Relaxed structures: Fm-3m BaTe(100) on P-3m1 SrZn2P2(0001)

3 cells of BaTe(100) on 5 of SrZn2P2(0001), with [001] along [1-100]; the film is strained by +0.4% and −3.4% in the plane and +0.6% along its normal. The learned potential PET-MAD placed the film on the substrate, for up to three pairs of terminations. DFT then relaxed up to 6 Å on each side of the interface, with the rest of the substrate held and the rest of the film rigid, and the same atoms of each slab alone.

The interface (18 Ba, 40 P, 20 Sr, 18 Te and 40 Zn atoms), relaxed in r2SCAN+rVV10:
136
Lattice="0 7.0461 0 -10.1701 -3.523 0 0 0 60.48" pbc="T T F"
Zn -8.138 -2.347 6.962
Zn -6.104 1.176 6.962
Zn -2.036 1.176 6.962
Zn -4.07 4.699 6.962
Zn -0.002 4.699 6.962
P -6.105 -1.174 7.309
P -8.139 2.349 7.309
P -4.071 2.349 7.309
P -0.003 2.349 7.309
P -2.037 5.872 7.309
Sr -8.138 0.001 9.375
Sr -4.07 0.001 9.375
Sr -0.002 0.001 9.375
Sr -6.104 3.524 9.375
Sr -2.036 3.524 9.375
P -8.137 -2.349 11.311
P -6.103 1.174 11.311
P -2.035 1.174 11.311
P -4.069 4.697 11.311
P -0.001 4.697 11.311
Zn -6.102 -1.174 11.974
Zn -8.136 2.349 11.974
Zn -4.068 2.349 11.974
Zn 0 2.349 11.974
Zn -2.034 5.872 11.974
Zn -8.136 -2.349 13.817
Zn -6.102 1.174 13.817
Zn -2.034 1.174 13.817
Zn -4.068 4.697 13.817
Zn 0 4.697 13.817
P -6.102 -1.174 14.484
P -8.136 2.349 14.484
P -4.068 2.349 14.484
P 0 2.349 14.484
P -2.034 5.872 14.484
Sr -8.136 0 16.435
Sr -4.068 0 16.435
Sr 0 0 16.435
Sr -6.102 3.523 16.435
Sr -2.034 3.523 16.435
P -8.136 -2.349 18.387
P -6.102 1.174 18.387
P -2.034 1.174 18.387
P -4.068 4.697 18.387
P 0 4.697 18.387
Zn -6.102 -1.174 19.053
Zn -8.136 2.349 19.053
Zn -4.068 2.349 19.053
Zn 0 2.349 19.053
Zn -2.034 5.872 19.053
Zn -8.136 -2.349 20.896
Zn -6.102 1.174 20.896
Zn -2.034 1.174 20.896
Zn -4.068 4.697 20.896
Zn 0 4.697 20.896
P -6.102 -1.174 21.563
P -8.136 2.349 21.563
P -4.068 2.349 21.563
P 0 2.349 21.563
P -2.034 5.872 21.563
Sr -8.136 0 23.515
Sr -4.068 0 23.515
Sr 0 0 23.515
Sr -6.102 3.523 23.515
Sr -2.034 3.523 23.515
P -8.136 -2.349 25.466
P -6.102 1.174 25.466
P -2.034 1.174 25.466
P -4.068 4.697 25.466
P 0 4.697 25.466
Zn -6.102 -1.174 26.133
Zn -8.136 2.349 26.133
Zn -4.068 2.349 26.133
Zn 0 2.349 26.133
Zn -2.034 5.872 26.133
Zn -8.136 -2.349 27.976
Zn -6.102 1.174 27.976
Zn -2.034 1.174 27.976
Zn -4.068 4.697 27.976
Zn 0 4.697 27.976
P -10.144 -1.177 28.641
P -6.128 -1.177 28.64
P -4.081 2.355 28.638
P -2.02 5.878 28.638
P -8.136 2.34 28.654
Sr -4.123 -0.033 30.49
Sr -1.978 3.491 30.491
Sr -10.091 -3.492 30.62
Sr -6.182 3.554 30.62
Sr -8.136 0.029 30.709
P -2.06 1.109 32.469
P -4.042 4.631 32.469
P -6.084 1.209 32.672
Zn -4.026 2.309 32.692
P -0.019 4.733 32.673
Zn -2.076 5.833 32.694
P -8.136 -2.243 32.819
Zn -5.926 -1.141 33.282
Zn -0.175 2.383 33.284
Zn -8.135 2.433 33.391
Ba -4.77 2.405 35.861
Ba -1.321 5.928 35.862
Ba -8.131 -1.143 36.019
Te -4.8 -1.1 35.968
Te -1.292 2.423 35.969
Te -8.131 2.376 36.133
Te -4.734 2.39 39.425
Te -1.356 5.913 39.426
Te -8.13 -1.147 39.524
Ba -4.744 -1.132 39.458
Ba -8.13 2.381 39.528
Ba -1.346 2.391 39.458
Ba -8.13 -1.138 42.992
Te -4.74 -1.138 42.992
Te -8.13 2.385 42.992
Ba -4.74 2.385 42.992
Te -1.35 2.385 42.992
Ba -1.35 5.908 42.992
Te -8.13 -1.138 46.524
Ba -4.74 -1.138 46.524
Ba -8.13 2.385 46.524
Te -4.74 2.385 46.524
Ba -1.35 2.385 46.524
Te -1.35 5.908 46.524
Te -4.736 -1.134 50.034
Te -8.126 2.389 50.034
Te -1.346 2.389 50.034
Ba -8.128 -1.134 50.057
Ba -4.738 2.389 50.057
Ba -1.348 5.912 50.057
Ba -4.737 -1.135 53.469
Ba -8.127 2.388 53.469
Ba -1.347 2.388 53.469
Te -8.125 -1.133 53.554
Te -4.735 2.39 53.554
Te -1.345 5.914 53.554

The strained slab of Fm-3m BaTe(100) alone (18 Ba and 18 Te atoms), relaxed in r2SCAN+rVV10:
36
Lattice="0 7.0461 0 -10.1701 -3.523 0 0 0 30.72" pbc="T T F"
Te -4.735 -1.137 6.565
Te -8.125 2.386 6.565
Te -1.345 2.386 6.565
Ba -8.127 -1.14 6.65
Ba -4.737 2.383 6.65
Ba -1.347 5.906 6.65
Te -8.127 -1.14 10.084
Ba -4.739 -1.142 10.061
Ba -8.129 2.381 10.061
Te -4.737 2.383 10.084
Ba -1.349 2.381 10.061
Te -1.347 5.906 10.084
Ba -8.129 -1.144 13.594
Te -4.739 -1.144 13.594
Te -8.129 2.38 13.594
Ba -4.739 2.38 13.594
Te -1.349 2.38 13.594
Ba -1.349 5.903 13.594
Te -8.129 -1.144 17.125
Ba -4.739 -1.144 17.125
Ba -8.129 2.38 17.125
Te -4.739 2.38 17.125
Ba -1.349 2.38 17.125
Te -1.349 5.903 17.125
Te -4.735 -1.139 20.635
Te -8.125 2.384 20.635
Te -1.345 2.384 20.635
Ba -8.127 -1.139 20.658
Ba -4.737 2.384 20.658
Ba -1.347 5.907 20.658
Ba -4.736 -1.14 24.07
Ba -8.126 2.383 24.07
Ba -1.346 2.383 24.07
Te -8.124 -1.138 24.155
Te -4.734 2.385 24.155
Te -1.344 5.908 24.155
